Relaxed structures from a DFT study of Ni(CH3N(CH2)CH2CH2N(CH3)CH3)Cl2 adsorbed on Al/Ni-terminated NiAl(110)

They can include metastable forms and reference structures, such as a clean host or a free molecule. Learned potentials proposed many of the starting structures, and made any amorphous part.

A slab (Al56C6Cl2H15N2Ni57), relaxed in rev-vdW-DF2 with the first 56 atoms held:
138
Lattice="14.112 0 0 -4.704 11.6418 0 0 0 25" pbc="T T F"
Ni 0 0 6
Ni 7.056 0 6
Al 4.704 0.832 6
Al 11.76 0.832 6
Ni 2.352 1.663 6
Ni 9.408 1.663 6
Al 0 2.495 6
Al 7.056 2.495 6
Ni 4.704 3.326 6
Ni 11.76 3.326 6
Al 2.352 4.158 6
Al 9.408 4.158 6
Ni 0 4.989 6
Ni 7.056 4.989 6
Al -2.352 5.821 6
Al 4.704 5.821 6
Ni 2.352 6.652 6
Ni 9.408 6.652 6
Al 0 7.484 6
Al 7.056 7.484 6
Ni -2.352 8.316 6
Ni 4.704 8.316 6
Al 2.352 9.147 6
Al 9.408 9.147 6
Ni 0 9.979 6
Ni 7.056 9.979 6
Al -2.352 10.81 6
Al 4.704 10.81 6
Ni 3.528 0 8.037
Ni 10.584 0 8.037
Al 1.176 0.832 8.037
Al 8.232 0.832 8.037
Ni 5.88 1.663 8.037
Ni 12.936 1.663 8.037
Al 3.528 2.495 8.037
Al 10.584 2.495 8.037
Ni 1.176 3.326 8.037
Ni 8.232 3.326 8.037
Al -1.176 4.158 8.037
Al 5.88 4.158 8.037
Ni 3.528 4.989 8.037
Ni 10.584 4.989 8.037
Al 1.176 5.821 8.037
Al 8.232 5.821 8.037
Ni -1.176 6.652 8.037
Ni 5.88 6.652 8.037
Al 3.528 7.484 8.037
Al 10.584 7.484 8.037
Ni 1.176 8.316 8.037
Ni 8.232 8.316 8.037
Al -1.176 9.147 8.037
Al 5.88 9.147 8.037
Ni -3.528 9.979 8.037
Ni 3.528 9.979 8.037
Al 1.176 10.81 8.037
Al 8.232 10.81 8.037
Ni 7.065 0.005 10.02
Ni 9.416 1.663 10.033
Al 7.08 2.509 10.034
Ni 11.746 3.324 10.033
Ni -0.019 4.99 10.017
Ni 2.359 6.652 10.009
Ni -2.37 8.311 10.029
Ni 4.717 8.321 10.042
Al 9.392 9.136 10.046
Ni 7.055 9.973 10.038
Al 4.687 0.827 10.088
Al 11.758 0.823 10.054
Ni 2.329 1.648 10.082
Al -0.009 2.491 10.07
Ni 4.74 3.34 10.113
Al 2.349 4.153 10.053
Al 9.407 4.163 10.064
Ni 7.051 4.99 10.053
Al 4.719 5.832 10.053
Al 11.747 5.818 10.07
Ni 9.402 6.65 10.054
Al -0.012 7.478 10.052
Al 7.056 7.479 10.074
Al 2.365 9.147 10.055
Ni 0 9.981 10.127
Al -2.336 10.816 10.126
Al 4.713 10.813 10.061
Ni -4.69 11.639 10.088
Ni 5.987 1.67 11.915
Ni 3.535 5.054 11.94
Ni 1.184 8.293 11.933
Ni 10.593 0 11.99
Ni 12.899 1.651 11.97
Ni 1.147 3.342 11.971
Ni 8.216 3.334 11.976
Ni 10.568 4.982 12
Ni -1.191 6.635 11.989
Ni 5.868 6.645 12.006
Ni 8.231 8.307 11.997
Ni -3.593 9.925 11.961
Ni 3.563 9.976 11.985
Ni 3.522 0.076 12.109
Al 3.52 2.566 12.109
Al 1.16 5.832 12.124
Al 8.273 0.823 12.18
Al 10.57 2.496 12.198
Al -1.194 4.149 12.174
Al 8.213 5.816 12.196
Al 3.528 7.504 12.184
Al 10.574 7.466 12.221
Al -1.206 9.096 12.174
Al 5.889 9.138 12.201
Al 1.255 10.79 12.161
Al 8.201 10.793 12.188
Al 1.147 0.845 12.342
Al 5.847 4.185 12.455
H 5.557 1.61 13.938
Cl -0.322 10.507 14.072
Ni 2.976 1.964 14.255
H 3.041 4.934 14.305
C 4.869 2.263 14.524
H 7.495 2.776 14.506
N 5.535 3.595 14.572
H 0.868 4.132 14.583
Cl 1.152 0.68 14.68
C 6.898 3.435 15.15
H 7.393 4.416 15.201
H 5.232 5.567 15.224
C 3.322 4.662 15.338
C 4.828 4.567 15.456
H 4.872 1.821 15.551
C 1.105 3.833 15.615
N 2.534 3.457 15.696
H 0.479 2.975 15.882
H 3.01 5.504 15.993
H 6.825 3.003 16.165
H 0.894 4.68 16.296
H 5.11 4.342 16.502
C 2.809 2.984 17.066
H 3.852 2.664 17.172
H 2.159 2.125 17.276
H 2.601 3.782 17.804

A slab (Al56C6Cl2H15N2Ni57), relaxed in rev-vdW-DF2 with the first 56 atoms held:
138
Lattice="14.112 0 0 -4.704 11.6418 0 0 0 25" pbc="T T F"
Ni 0 0 6
Ni 7.056 0 6
Al 4.704 0.832 6
Al 11.76 0.832 6
Ni 2.352 1.663 6
Ni 9.408 1.663 6
Al 0 2.495 6
Al 7.056 2.495 6
Ni 4.704 3.326 6
Ni 11.76 3.326 6
Al 2.352 4.158 6
Al 9.408 4.158 6
Ni 0 4.989 6
Ni 7.056 4.989 6
Al -2.352 5.821 6
Al 4.704 5.821 6
Ni 2.352 6.652 6
Ni 9.408 6.652 6
Al 0 7.484 6
Al 7.056 7.484 6
Ni -2.352 8.316 6
Ni 4.704 8.316 6
Al 2.352 9.147 6
Al 9.408 9.147 6
Ni 0 9.979 6
Ni 7.056 9.979 6
Al -2.352 10.81 6
Al 4.704 10.81 6
Ni 3.528 0 8.037
Ni 10.584 0 8.037
Al 1.176 0.832 8.037
Al 8.232 0.832 8.037
Ni 5.88 1.663 8.037
Ni 12.936 1.663 8.037
Al 3.528 2.495 8.037
Al 10.584 2.495 8.037
Ni 1.176 3.326 8.037
Ni 8.232 3.326 8.037
Al -1.176 4.158 8.037
Al 5.88 4.158 8.037
Ni 3.528 4.989 8.037
Ni 10.584 4.989 8.037
Al 1.176 5.821 8.037
Al 8.232 5.821 8.037
Ni -1.176 6.652 8.037
Ni 5.88 6.652 8.037
Al 3.528 7.484 8.037
Al 10.584 7.484 8.037
Ni 1.176 8.316 8.037
Ni 8.232 8.316 8.037
Al -1.176 9.147 8.037
Al 5.88 9.147 8.037
Ni -3.528 9.979 8.037
Ni 3.528 9.979 8.037
Al 1.176 10.81 8.037
Al 8.232 10.81 8.037
Ni 2.339 1.652 10.024
Ni 9.423 1.682 10.006
Ni 4.739 3.337 10.038
Ni 11.76 3.329 10.035
Al 2.355 4.171 10.047
Ni -0.006 4.984 10.036
Ni 7.064 4.986 10.04
Ni 2.353 6.649 10.03
Ni 9.391 6.634 10.021
Al 7.043 7.476 10.047
Ni 4.712 8.319 10.026
Al 9.39 9.126 10.046
Al -2.36 10.808 10.011
Al 4.718 10.818 10.046
Al 11.76 0.834 10.056
Al -0.001 2.491 10.06
Al 7.051 2.482 10.114
Al 9.413 4.16 10.062
Al 4.706 5.831 10.065
Al 11.751 5.817 10.055
Al -0.008 7.48 10.057
Ni -2.335 8.316 10.056
Al 2.349 9.144 10.077
Ni -0.009 9.984 10.128
Ni 7.073 9.983 10.079
Ni 2.333 11.625 10.137
Ni 9.389 11.63 10.101
Al 4.737 0.844 10.157
Ni -3.486 9.924 11.893
Ni 3.579 9.992 11.949
Ni 12.919 1.661 11.963
Al 3.499 2.54 12.029
Ni 1.171 3.356 11.964
Ni 8.284 3.365 11.996
Ni 3.529 5.012 11.987
Ni 10.59 4.989 11.991
Ni -1.197 6.641 11.966
Ni 5.879 6.678 11.992
Ni 1.134 8.276 11.967
Ni 8.188 8.288 11.955
Ni -1.303 11.56 11.958
Ni 5.927 11.638 11.981
Al 8.322 0.863 12.092
Al 1.153 0.879 12.229
Ni 5.917 1.799 12.221
Al 10.599 2.495 12.207
Al -1.178 4.155 12.193
Al 5.897 4.226 12.169
Al 1.17 5.821 12.197
Al 8.237 5.831 12.211
Al 3.514 7.502 12.184
Al 10.557 7.467 12.151
Al 5.874 9.153 12.201
Al 1.164 10.754 12.284
Al 8.267 10.8 12.399
Al -1.22 9.122 12.504
H 3.69 1.033 13.889
Ni -2.83 11.005 13.924
C 1.361 11.432 14.209
N 5.718 1.242 14.316
H 2.42 11.312 14.487
Cl 8.945 10.608 14.596
C 4.308 1.459 14.71
H 4.147 2.549 14.744
Cl -1.485 9.06 14.774
H 7.652 1.868 14.909
H 1.842 2.379 14.871
H 0.779 10.805 14.903
C 6.614 1.95 15.257
H 6.345 3.017 15.284
H 0.466 1.537 15.614
C 1.534 1.763 15.726
N 2.295 0.491 15.762
C 3.747 0.774 15.956
H -0.467 11.45 16.135
H 6.537 1.521 16.272
H 1.692 2.334 16.662
H -3.951 11.168 16.84
H 3.872 1.394 16.866
C -2.875 11.354 16.931
H -2.346 10.394 16.968
H 2.02 0.273 17.866

A slab (Al56C6Cl2H15N2Ni57), relaxed in rev-vdW-DF2 with the first 56 atoms held:
138
Lattice="14.112 0 0 -4.704 11.6418 0 0 0 25" pbc="T T F"
Ni 0 0 6
Ni 7.056 0 6
Al 4.704 0.832 6
Al 11.76 0.832 6
Ni 2.352 1.663 6
Ni 9.408 1.663 6
Al 0 2.495 6
Al 7.056 2.495 6
Ni 4.704 3.326 6
Ni 11.76 3.326 6
Al 2.352 4.158 6
Al 9.408 4.158 6
Ni 0 4.989 6
Ni 7.056 4.989 6
Al -2.352 5.821 6
Al 4.704 5.821 6
Ni 2.352 6.652 6
Ni 9.408 6.652 6
Al 0 7.484 6
Al 7.056 7.484 6
Ni -2.352 8.316 6
Ni 4.704 8.316 6
Al 2.352 9.147 6
Al 9.408 9.147 6
Ni 0 9.979 6
Ni 7.056 9.979 6
Al -2.352 10.81 6
Al 4.704 10.81 6
Ni 3.528 0 8.037
Ni 10.584 0 8.037
Al 1.176 0.832 8.037
Al 8.232 0.832 8.037
Ni 5.88 1.663 8.037
Ni 12.936 1.663 8.037
Al 3.528 2.495 8.037
Al 10.584 2.495 8.037
Ni 1.176 3.326 8.037
Ni 8.232 3.326 8.037
Al -1.176 4.158 8.037
Al 5.88 4.158 8.037
Ni 3.528 4.989 8.037
Ni 10.584 4.989 8.037
Al 1.176 5.821 8.037
Al 8.232 5.821 8.037
Ni -1.176 6.652 8.037
Ni 5.88 6.652 8.037
Al 3.528 7.484 8.037
Al 10.584 7.484 8.037
Ni 1.176 8.316 8.037
Ni 8.232 8.316 8.037
Al -1.176 9.147 8.037
Al 5.88 9.147 8.037
Ni -3.528 9.979 8.037
Ni 3.528 9.979 8.037
Al 1.176 10.81 8.037
Al 8.232 10.81 8.037
Ni -0.001 0.004 10.04
Al 4.694 0.82 10.049
Ni 2.334 1.657 10.021
Ni 9.417 1.674 10.032
Ni 11.759 3.334 10.04
Ni 9.413 6.663 10.033
Ni -2.356 8.312 10.035
Ni -0.001 9.97 10.036
Ni 7.078 9.998 10.02
Ni 2.354 11.632 10.031
Al 11.765 0.843 10.07
Al -0.012 2.497 10.063
Al 7.06 2.493 10.073
Ni 4.715 3.34 10.08
Al 2.339 4.15 10.055
Al 9.408 4.174 10.056
Ni 0.012 4.999 10.063
Ni 7.029 4.998 10.115
Al 4.689 5.825 10.121
Al 11.759 5.819 10.057
Ni 2.329 6.629 10.073
Al -0.005 7.475 10.065
Al 7.061 7.493 10.076
Ni 4.703 8.31 10.087
Al 2.347 9.146 10.059
Al 9.417 9.156 10.064
Al -2.355 10.807 10.068
Al 4.713 10.824 10.06
Ni 10.591 0.043 11.993
Ni 5.857 1.616 11.956
Ni 12.938 1.67 12.004
Ni 1.155 3.33 11.984
Ni 8.264 3.339 11.966
Ni 3.398 4.945 12.018
Ni 10.594 4.999 11.991
Ni -1.188 6.651 11.973
Ni 5.934 6.686 12.032
Ni 1.156 8.293 11.982
Ni 8.262 8.354 11.987
Ni -3.527 9.985 12.001
Ni 3.537 9.992 11.967
Ni -1.177 11.628 11.992
Al 3.501 2.466 12.104
Al 5.919 9.229 12.119
Al 1.173 0.831 12.175
Al 8.228 0.843 12.179
Al 10.59 2.512 12.202
Al -1.188 4.157 12.167
Al 8.277 5.842 12.176
Al 3.477 7.511 12.154
Al 10.588 7.492 12.196
Al -1.184 9.147 12.164
Al 1.178 10.786 12.191
Al 8.239 10.831 12.203
Al 5.884 4.113 12.271
Al 1.108 5.807 12.584
Cl 4.907 7.003 14.19
H 1.497 3.224 14.341
Cl 5.774 4.052 14.612
H 3.52 2.072 14.67
H 0.296 7.962 14.681
Ni 3.776 5.191 14.844
N 0.958 5.952 14.801
H -1.01 6.752 14.805
H 2.483 7.356 14.763
H -0.456 4.431 15.119
C 2.308 6.374 15.226
C -0.006 7.024 15.165
C 1.439 3.539 15.399
C 0.526 4.734 15.523
C 3.474 2.362 15.728
N 2.841 3.702 15.874
H 0.972 2.706 15.961
H 4.49 2.378 16.131
H 2.865 1.617 16.271
H 2.326 6.522 16.327
H -0.015 7.155 16.263
H 0.364 5.003 16.585
C 2.899 4.035 17.321
H 2.397 4.983 17.533
H 3.951 4.113 17.623
H 2.412 3.234 17.907

A slab (Al56C6Cl2H15N2Ni57, net moment 0.9 μB), relaxed in rev-vdW-DF2 with the first 56 atoms held:
138
Lattice="14.112 0 0 -4.704 11.6418 0 0 0 25" pbc="T T F"
Ni 0 0 6
Ni 7.056 0 6
Al 4.704 0.832 6
Al 11.76 0.832 6
Ni 2.352 1.663 6
Ni 9.408 1.663 6
Al 0 2.495 6
Al 7.056 2.495 6
Ni 4.704 3.326 6
Ni 11.76 3.326 6
Al 2.352 4.158 6
Al 9.408 4.158 6
Ni 0 4.989 6
Ni 7.056 4.989 6
Al -2.352 5.821 6
Al 4.704 5.821 6
Ni 2.352 6.652 6
Ni 9.408 6.652 6
Al 0 7.484 6
Al 7.056 7.484 6
Ni -2.352 8.316 6
Ni 4.704 8.316 6
Al 2.352 9.147 6
Al 9.408 9.147 6
Ni 0 9.979 6
Ni 7.056 9.979 6
Al -2.352 10.81 6
Al 4.704 10.81 6
Ni 3.528 0 8.037
Ni 10.584 0 8.037
Al 1.176 0.832 8.037
Al 8.232 0.832 8.037
Ni 5.88 1.663 8.037
Ni 12.936 1.663 8.037
Al 3.528 2.495 8.037
Al 10.584 2.495 8.037
Ni 1.176 3.326 8.037
Ni 8.232 3.326 8.037
Al -1.176 4.158 8.037
Al 5.88 4.158 8.037
Ni 3.528 4.989 8.037
Ni 10.584 4.989 8.037
Al 1.176 5.821 8.037
Al 8.232 5.821 8.037
Ni -1.176 6.652 8.037
Ni 5.88 6.652 8.037
Al 3.528 7.484 8.037
Al 10.584 7.484 8.037
Ni 1.176 8.316 8.037
Ni 8.232 8.316 8.037
Al -1.176 9.147 8.037
Al 5.88 9.147 8.037
Ni -3.528 9.979 8.037
Ni 3.528 9.979 8.037
Al 1.176 10.81 8.037
Al 8.232 10.81 8.037
Ni 7.066 0 10.011
Al 4.705 0.821 10.05
Ni 9.424 1.664 10.031
Al -0.018 2.479 10.05
Ni 11.757 3.324 10.044
Ni -0.009 4.981 10.034
Ni 9.421 6.652 10.03
Al 7.078 7.491 10.042
Ni -2.354 8.308 10.045
Ni -0.011 9.971 10.023
Ni 7.061 9.978 10.038
Ni 9.395 11.626 10.026
Al 11.761 0.829 10.069
Ni 2.349 1.667 10.084
Al 7.064 2.497 10.075
Ni 4.726 3.349 10.146
Al 2.349 4.153 10.082
Al 9.416 4.165 10.052
Ni 7.04 4.974 10.102
Al -2.349 5.816 10.072
Al 4.713 5.827 10.074
Ni 2.357 6.66 10.095
Al -0.008 7.47 10.055
Ni 4.71 8.322 10.056
Al 9.411 9.142 10.066
Al 2.351 9.152 10.074
Al -2.364 10.799 10.056
Al 4.717 10.82 10.054
Ni 5.882 1.629 11.948
Ni 10.587 0.008 11.993
Ni 12.929 1.649 11.996
Ni 1.091 3.273 11.959
Ni 8.283 3.332 11.962
Ni 3.539 5.025 11.981
Ni 10.588 4.978 11.994
Ni -1.171 6.646 11.997
Ni 5.939 6.697 11.95
Ni 1.135 8.3 11.953
Ni 8.24 8.319 11.989
Ni -3.53 9.95 11.994
Ni 3.559 10.016 11.96
Ni -1.184 11.605 11.957
Al 1.147 0.773 12.155
Al 8.232 0.842 12.186
Al 3.544 2.45 12.184
Al 10.592 2.488 12.207
Al -1.195 4.152 12.205
Al 1.157 5.785 12.194
Al 8.271 5.833 12.158
Al 3.55 7.51 12.234
Al 10.588 7.469 12.201
Al -1.18 9.136 12.196
Al 5.9 9.17 12.184
Al 1.183 10.802 12.175
Al 8.231 10.804 12.199
Al 5.903 4.175 12.47
Cl 2.889 2.849 14.369
H 6.045 6.578 14.378
C 5.971 3.939 14.531
Ni 3.209 5.085 14.495
Cl 3.098 7.341 14.506
H 5.582 2.926 14.714
H 7.029 3.948 14.864
N 5.181 4.907 15.336
C 5.925 6.174 15.398
H 6.933 6.002 15.823
H 5.396 6.925 15.995
H 0.974 3.588 16.546
H 0.655 5.998 16.526
H 4.637 3.345 16.625
C 4.921 4.403 16.71
N 2.513 5.024 16.724
H 2.033 7.085 16.822
H 2.558 2.91 16.97
C 1.884 3.757 17.136
C 1.594 6.116 17.083
H 5.851 4.447 17.311
C 3.818 5.194 17.401
H 4.06 6.266 17.395
H 1.619 3.795 18.211
H 1.37 6.101 18.168
H 3.748 4.886 18.465

A slab (Al56C6Cl2H15N2Ni57), relaxed in rev-vdW-DF2 with the first 56 atoms held:
138
Lattice="14.112 0 0 -4.704 11.6418 0 0 0 25" pbc="T T F"
Ni 0 0 6
Ni 7.056 0 6
Al 4.704 0.832 6
Al 11.76 0.832 6
Ni 2.352 1.663 6
Ni 9.408 1.663 6
Al 0 2.495 6
Al 7.056 2.495 6
Ni 4.704 3.326 6
Ni 11.76 3.326 6
Al 2.352 4.158 6
Al 9.408 4.158 6
Ni 0 4.989 6
Ni 7.056 4.989 6
Al -2.352 5.821 6
Al 4.704 5.821 6
Ni 2.352 6.652 6
Ni 9.408 6.652 6
Al 0 7.484 6
Al 7.056 7.484 6
Ni -2.352 8.316 6
Ni 4.704 8.316 6
Al 2.352 9.147 6
Al 9.408 9.147 6
Ni 0 9.979 6
Ni 7.056 9.979 6
Al -2.352 10.81 6
Al 4.704 10.81 6
Ni 3.528 0 8.037
Ni 10.584 0 8.037
Al 1.176 0.832 8.037
Al 8.232 0.832 8.037
Ni 5.88 1.663 8.037
Ni 12.936 1.663 8.037
Al 3.528 2.495 8.037
Al 10.584 2.495 8.037
Ni 1.176 3.326 8.037
Ni 8.232 3.326 8.037
Al -1.176 4.158 8.037
Al 5.88 4.158 8.037
Ni 3.528 4.989 8.037
Ni 10.584 4.989 8.037
Al 1.176 5.821 8.037
Al 8.232 5.821 8.037
Ni -1.176 6.652 8.037
Ni 5.88 6.652 8.037
Al 3.528 7.484 8.037
Al 10.584 7.484 8.037
Ni 1.176 8.316 8.037
Ni 8.232 8.316 8.037
Al -1.176 9.147 8.037
Al 5.88 9.147 8.037
Ni -3.528 9.979 8.037
Ni 3.528 9.979 8.037
Al 1.176 10.81 8.037
Al 8.232 10.81 8.037
Al 4.683 0.819 10.038
Ni 2.348 1.665 10.044
Al 0.028 2.518 10.023
Ni 4.679 3.317 10.012
Ni 11.774 3.331 10.026
Ni 0.013 5.008 10.033
Al -2.33 5.842 10.037
Ni 2.348 6.654 10.048
Al 7.051 7.481 10.046
Ni -2.35 8.325 10.045
Ni 4.684 8.31 10.026
Al 2.322 9.138 10.032
Ni -0.017 9.979 10.031
Ni 7.054 0.015 10.109
Ni 14.103 0.012 10.065
Al 11.739 0.814 10.122
Ni 9.392 1.627 10.125
Al 7.054 2.498 10.098
Al 9.409 4.149 10.087
Al 2.352 4.163 10.065
Ni 7.081 4.98 10.125
Al 4.698 5.816 10.06
Ni 9.415 6.654 10.052
Al 0 7.492 10.066
Al 9.423 9.157 10.059
Ni 7.085 9.991 10.087
Al -2.36 10.817 10.059
Al 4.699 10.808 10.075
Ni 5.766 1.641 11.948
Ni 13.054 1.726 11.922
Ni 10.668 5.069 11.934
Ni 8.23 8.336 11.946
Ni 3.425 9.928 11.932
Ni 3.512 0.001 11.986
Ni 1.182 3.342 11.99
Ni 3.495 5.002 11.996
Ni -1.169 6.68 11.993
Ni 5.869 6.659 11.974
Ni 1.17 8.315 11.994
Ni -3.512 9.993 11.994
Al 10.698 2.526 12.096
Ni 8.218 3.329 12.063
Al 5.796 4.151 12.126
Al 5.858 9.147 12.095
Ni 5.741 11.611 12.12
Al 1.209 0.84 12.2
Al 3.495 2.506 12.216
Al -1.134 4.199 12.154
Al 1.167 5.835 12.206
Al 8.232 5.894 12.223
Al 3.521 7.48 12.21
Al 10.584 7.52 12.204
Al -1.181 9.153 12.207
Al 1.11 10.786 12.188
Al 8.271 10.83 12.316
Al 8.114 0.815 12.364
Ni 9.406 2.175 13.936
C 6.126 10.648 13.893
H 12.279 1.362 14.037
Cl 8.203 4.395 14.207
H 5.921 9.598 14.201
N 7.548 10.928 14.301
H 5.395 11.213 14.489
Cl 7.737 0.632 14.702
H 7.987 8.914 14.754
C 12.41 0.651 14.877
H 12.27 3.29 14.854
H 13.457 0.738 15.204
C 8.075 9.902 15.232
H 10.917 4.314 15.385
H 9.14 10.1 15.421
C 11.505 3.421 15.63
N 10.611 2.239 15.681
C 11.431 1.029 15.995
H 10.728 0.21 16.206
H 7.513 9.904 16.181
H 9.084 3.351 16.637
H 12.008 3.563 16.607
C 9.668 2.439 16.809
H 11.982 1.229 16.935
H 8.983 1.585 16.873
H 10.227 2.54 17.759
